Relaxed surfaces of Sc4O3C (Pm-3m)

Miller indices refer to the conventional cell with roughly a = 4.5 Å. A slab's termination, or an adsorbate's site, needn't be the most stable one. Unless it was free, the lattice is the bulk crystal's, which may come from another functional.

A (100) slab (3 C, 9 O and 12 Sc atoms), relaxed in r2SCAN with the first 8 atoms held:
24
Lattice="4.4987 0 0 0 4.4987 0 0 0 26.1467" pbc="T T F"
O 0 0 11.949
Sc 2.249 0 11.949
Sc 0 2.249 11.949
C 2.249 2.249 11.949
Sc 0 0 14.198
O 2.249 0 14.198
O 0 2.249 14.198
Sc 2.249 2.249 14.198
C 2.249 2.249 7.405
Sc 2.249 0 7.491
Sc 0 2.249 7.491
O 0 0 7.566
Sc 0 0 9.733
O 2.249 0 9.666
O 0 2.249 9.666
Sc 2.249 2.249 9.692
O 0 0 16.416
Sc 2.249 0 16.444
Sc 0 2.249 16.444
C 2.249 2.249 16.484
Sc 0 0 18.578
Sc 2.249 2.249 18.615
O 2.249 0 18.716
O 0 2.249 18.716
